Relaxed crystal structures

BaSF (Cmce), relaxed in r2SCAN+rVV10:
{"group": "Cmce", "cell": {"a": 14.053, "b": 6.324, "c": 6.318}, "sites": [["Ba", "8d", 0.353, 0, 0], ["F", "8e", 0.25, 0.2545, 0.25], ["S", "8f", 0, 0.1182, 0.1183]]}

BaSeF (P21/c), relaxed in r2SCAN+rVV10:
{"group": "P2_1/c", "cell": {"a": 7.547, "b": 4.612, "c": 9.105, "beta": 91.37}, "sites": [["Ba", "4e", 0.1882, 0.3025, 0.128], ["F", "4e", 0.0012, 0.2829, 0.3736], ["Se", "4e", 0.4995, 0.3447, 0.3906]]}

BaSeF (C2/m), relaxed in r2SCAN+rVV10:
{"group": "C2/m", "cell": {"a": 14.958, "b": 4.439, "c": 4.476, "beta": 99.37}, "sites": [["Ba", "4i", 0.6512, 0, 0.7171], ["F", "4i", 0.2477, 0, 0.7296], ["Se", "4i", 0.0701, 0, 0.1672]]}

SrSeS (Ima2), relaxed in r2SCAN+rVV10:
{"group": "Ima2", "cell": {"a": 7.79, "b": 6.289, "c": 6.241}, "sites": [["Sr", "4a", 0, 0, 0], ["Se", "4b", 0.25, 0.6207, 0.1146], ["S", "4b", 0.25, 0.3659, 0.8593]]}

ZrSeCl (P-1), relaxed in r2SCAN+rVV10:
{"group": "P-1", "cell": {"a": 6.468, "b": 3.659, "c": 6.325, "alpha": 91.62, "beta": 92, "gamma": 90.79}, "sites": [["Zr", "2i", 0.2861, 0.2642, -0.0054], ["Se", "2i", 0.597, 0.2469, 0.2758], ["Cl", "2i", 0.913, 0.2355, 0.7795]]}
